Relaxed structures: P4/nmm BaHCl(101) on Fd-3m Ge(110)

3 cells of BaHCl(101) on 5 of Ge(110), with [1-1-1] along [1-11]; the film is strained by +3.7% and −1.0% in the plane and −0.8% along its normal. The learned potential PET-MAD placed the film on the substrate, for up to three pairs of terminations. DFT then relaxed up to 6 Å on each side of the interface, with the rest of the substrate held and the rest of the film rigid, and the same atoms of each slab alone.

The interface (30 Ba, 30 Cl, 110 Ge and 40 H atoms), relaxed in r2SCAN+rVV10:
210
Lattice="-8.0016 5.658 0 -4.0008 -11.316 0 0 0 53.76" pbc="T T F"
H -3.99 -9.374 6.547
H -10.001 -6.18 6.543
H -6 -6.18 6.543
H -7.991 -3.716 6.547
H -3.99 -3.716 6.547
H -10.001 -0.522 6.543
H -6 -0.522 6.543
H -1.999 -0.522 6.543
H -7.991 1.942 6.547
H -3.99 1.942 6.547
Ge -7.998 -8.464 7.789
Ge -3.997 -8.464 7.789
Ge -5.997 -7.087 7.789
Ge -7.998 -2.806 7.789
Ge -3.997 -2.806 7.789
Ge -9.998 -1.429 7.789
Ge -5.997 -1.429 7.789
Ge -1.997 -1.429 7.789
Ge -7.998 2.852 7.789
Ge -5.997 4.229 7.789
Ge -3.997 -9.898 9.76
Ge -9.999 -5.657 9.76
Ge -5.998 -5.657 9.76
Ge -7.998 -4.24 9.76
Ge -3.997 -4.24 9.76
Ge -9.998 0.001 9.76
Ge -5.998 0.001 9.76
Ge -1.997 0.001 9.76
Ge -7.998 1.418 9.76
Ge -3.997 1.418 9.76
Ge -3.999 -8.487 11.763
Ge -10 -7.07 11.762
Ge -5.999 -7.07 11.762
Ge -8 -2.829 11.763
Ge -3.999 -2.829 11.763
Ge -9.999 -1.412 11.762
Ge -5.999 -1.412 11.762
Ge -1.998 -1.412 11.762
Ge -8 2.829 11.763
Ge -3.999 2.829 11.763
Ge -4.001 -9.902 13.763
Ge -10.002 -5.658 13.763
Ge -6.001 -5.658 13.763
Ge -2 -5.658 13.763
Ge -8.002 -4.243 13.763
Ge -4.001 -4.244 13.763
Ge -6.001 0 13.763
Ge -2 0 13.763
Ge -8.002 1.415 13.763
Ge -4.001 1.415 13.763
Ge -4.001 -8.487 15.764
Ge -6.001 -7.072 15.764
Ge -8.002 -2.829 15.764
Ge -4.001 -2.829 15.764
Ge -10.002 -1.414 15.764
Ge -6.001 -1.414 15.764
Ge -2 -1.414 15.764
Ge -8.002 2.829 15.764
Ge -4.001 2.829 15.764
Ge -6.001 4.244 15.764
Ge -4.001 -9.902 17.764
Ge -10.002 -5.658 17.764
Ge -6.001 -5.658 17.764
Ge -2 -5.658 17.764
Ge -8.002 -4.243 17.764
Ge -4.001 -4.244 17.764
Ge -6.001 0 17.764
Ge -2 0 17.764
Ge -8.002 1.415 17.764
Ge -4.001 1.415 17.764
Ge -4.001 -8.487 19.765
Ge -6.001 -7.072 19.765
Ge -8.002 -2.829 19.765
Ge -4.001 -2.829 19.765
Ge -10.002 -1.414 19.765
Ge -6.001 -1.414 19.765
Ge -2 -1.414 19.765
Ge -8.002 2.829 19.765
Ge -4.001 2.829 19.765
Ge -6.001 4.244 19.765
Ge -4.001 -9.902 21.765
Ge -10.002 -5.658 21.765
Ge -6.001 -5.658 21.765
Ge -2 -5.658 21.765
Ge -8.002 -4.243 21.765
Ge -4.001 -4.244 21.765
Ge -6.001 0 21.765
Ge -2 0 21.765
Ge -8.002 1.415 21.765
Ge -4.001 1.415 21.765
Ge -5.978 -7.109 23.707
Ge -6.003 4.23 23.748
Ge -3.981 -8.524 23.801
Ge -7.989 -2.798 23.755
Ge -3.969 -2.796 23.753
Ge -10.009 -1.416 23.78
Ge -5.981 -1.388 23.801
Ge -1.976 -1.37 23.794
Ge -8.012 2.825 23.76
Ge -4.006 2.811 23.79
Ge -5.938 -5.652 25.629
Ge -10.021 -5.671 25.742
Ge -7.978 -4.333 25.711
Ge -3.968 -4.218 25.758
Ge -9.967 0.029 25.761
Ge -6.009 0.043 25.797
Ge -1.979 0.007 25.831
Ge -8.001 1.469 25.81
Ge -3.984 -9.874 25.874
Ge -3.967 1.452 25.853
Ge -7.848 -2.658 27.397
Ge -5.907 -7.182 27.481
Ge -3.921 -2.443 27.464
Ge -5.997 3.924 27.493
Ge -10.011 -1.577 27.691
Ge -8.091 2.726 27.902
Ge -4.018 -8.659 28.044
Ge -6.039 -1.202 27.995
Ge -1.892 -1.157 28.004
Ge -3.856 2.686 28.002
H -5.773 -6.067 28.557
H -9.791 -0.758 29.074
Cl -10.477 -5.877 29.362
Cl -3.531 -3.753 29.676
Cl -7.441 -5.483 30.301
H -6.037 1.136 30.498
Ba -4.659 -6.248 30.83
Ba -8.491 1.224 30.789
Ba -4.938 -10.585 30.955
Ba -8.968 -3.107 31.027
Ba -4.805 -1.052 31.061
Ba -4.857 3.257 31.066
H -3.512 -8.461 31.718
H -7.508 -1.02 31.717
H -3.43 1.05 31.824
Cl -1.811 -1.977 32.386
Cl -5.844 -3.723 32.593
Cl -10.093 -5.613 32.663
Cl -2.434 -5.669 33.047
Cl -6.417 -7.509 33.16
Cl -6.519 1.932 33.344
H -4.965 -10.407 33.693
H -8.93 -2.883 33.676
H -4.882 -0.941 33.748
Ba -3.485 -8.38 34.486
Ba -7.472 -0.839 34.489
Ba -3.475 1.107 34.543
Ba -7.794 -5.04 34.819
Ba -3.793 -3.154 34.819
Ba -7.794 4.39 34.819
H -10.37 -4.832 35.606
H -6.37 -2.946 35.606
H -2.369 -1.06 35.606
Cl -8.85 -7.769 36.161
Cl -4.849 -5.883 36.161
Cl -8.85 1.661 36.161
Cl -5.357 -9.514 36.905
Cl -9.357 -1.969 36.905
Cl -5.357 -0.084 36.905
H -7.834 -4.904 37.457
H -3.833 -3.018 37.457
H -7.834 4.526 37.457
Ba -10.41 -4.695 38.244
Ba -6.409 -2.809 38.244
Ba -2.408 -0.923 38.244
Ba -6.715 -7.076 38.523
Ba -2.714 -5.19 38.523
Ba -6.715 2.354 38.523
H -9.291 -6.867 39.31
H -5.29 -4.981 39.31
H -1.289 -3.095 39.31
Cl -3.77 -7.919 39.865
Cl -7.77 -0.375 39.865
Cl -3.77 1.511 39.865
Cl -8.278 -4.005 40.609
Cl -4.277 -2.119 40.609
Cl -0.276 -0.233 40.609
H -6.755 -6.939 41.16
H -2.754 -5.053 41.16
H -6.755 2.491 41.16
Ba -9.33 -6.731 41.947
Ba -5.329 -4.845 41.947
Ba -1.329 -2.959 41.947
Ba -5.644 -9.122 42.242
Ba -9.645 -1.578 42.242
Ba -5.644 0.308 42.242
H -4.219 -7.039 43.01
H -8.22 0.505 43.01
H -4.219 2.391 43.01
Cl -10.716 -4.281 43.61
Cl -6.716 -2.395 43.61
Cl -2.715 -0.509 43.61
Cl -7.199 -6.068 44.245
Cl -3.198 -4.182 44.245
Cl -7.199 3.362 44.245
H -5.708 -8.951 44.979
H -9.709 -1.407 44.979
H -5.708 0.479 44.979
Ba -4.266 -6.861 45.612
Ba -8.267 0.683 45.612
Ba -4.266 2.569 45.612
Ba -8.546 -3.667 46.044
Ba -4.545 -1.781 46.044
Ba -0.544 0.105 46.044
H -3.19 -8.992 46.769
H -7.19 -1.448 46.769
H -3.19 0.438 46.769
Cl -9.647 -6.39 47.137
Cl -5.646 -4.504 47.137
Cl -1.645 -2.618 47.137

The strained slab of P4/nmm BaHCl(101) alone (30 Ba, 30 Cl and 30 H atoms), relaxed in r2SCAN+rVV10:
90
Lattice="-8.0016 5.658 0 -4.0008 -11.316 0 0 0 30.72" pbc="T T F"
Cl -7.346 -5.288 6.648
Cl -3.345 -3.403 6.647
Cl -7.346 4.142 6.647
H -5.808 -8.366 7.009
H -9.809 -0.823 7.01
H -5.809 1.064 7.011
Ba -8.458 -8.003 7.713
Ba -4.456 -6.119 7.714
Ba -8.457 1.426 7.714
Ba -4.727 -10.473 8.138
Ba -8.727 -2.93 8.139
Ba -4.727 -1.044 8.138
H -3.288 -8.397 8.763
H -7.289 -0.853 8.761
H -3.289 1.033 8.762
Cl -9.795 -5.609 9.509
Cl -5.794 -3.724 9.509
Cl -1.793 -1.837 9.509
Cl -6.286 -7.394 10.14
Cl -2.285 -5.508 10.14
Cl -6.287 2.037 10.14
H -4.774 -10.305 10.736
H -8.775 -2.761 10.736
H -4.774 -0.874 10.735
Ba -3.347 -8.216 11.503
Ba -7.348 -0.671 11.503
Ba -3.347 1.215 11.503
Ba -7.661 -4.949 11.803
Ba -3.66 -3.063 11.803
Ba -7.661 4.481 11.803
H -10.237 -4.741 12.59
H -6.236 -2.855 12.59
H -2.236 -0.969 12.59
Cl -8.717 -7.678 13.145
Cl -4.716 -5.792 13.145
Cl -8.717 1.752 13.145
Cl -5.223 -9.422 13.889
Cl -9.224 -1.878 13.889
Cl -5.223 0.008 13.889
H -7.701 -4.812 14.441
H -3.7 -2.926 14.441
H -7.701 4.618 14.441
Ba -10.277 -4.604 15.228
Ba -6.276 -2.718 15.228
Ba -2.275 -0.832 15.228
Ba -6.582 -6.984 15.507
Ba -2.581 -5.098 15.507
Ba -6.582 2.446 15.507
H -9.158 -6.776 16.293
H -5.157 -4.89 16.293
H -1.156 -3.004 16.293
Cl -3.636 -7.827 16.849
Cl -7.637 -0.283 16.849
Cl -3.636 1.603 16.849
Cl -8.145 -3.913 17.593
Cl -4.144 -2.027 17.593
Cl -0.143 -0.141 17.593
H -6.621 -6.848 18.144
H -2.62 -4.962 18.144
H -6.621 2.582 18.144
Ba -9.197 -6.639 18.931
Ba -5.196 -4.753 18.931
Ba -1.195 -2.867 18.931
Ba -5.511 -9.03 19.226
Ba -9.512 -1.486 19.226
Ba -5.511 0.4 19.226
H -4.086 -6.947 19.994
H -8.087 0.597 19.994
H -4.086 2.483 19.994
Cl -10.583 -4.19 20.594
Cl -6.582 -2.304 20.594
Cl -2.582 -0.418 20.594
Cl -7.065 -5.977 21.229
Cl -3.064 -4.091 21.229
Cl -7.065 3.453 21.229
H -5.575 -8.86 21.963
H -9.575 -1.316 21.963
H -5.575 0.57 21.963
Ba -4.133 -6.769 22.596
Ba -8.134 0.775 22.596
Ba -4.133 2.66 22.596
Ba -8.412 -3.575 23.028
Ba -4.412 -1.689 23.028
Ba -0.411 0.197 23.028
H -11.058 -3.243 23.753
H -7.057 -1.357 23.753
H -3.056 0.529 23.753
Cl -9.514 -6.298 24.121
Cl -5.513 -4.412 24.121
Cl -1.512 -2.526 24.121
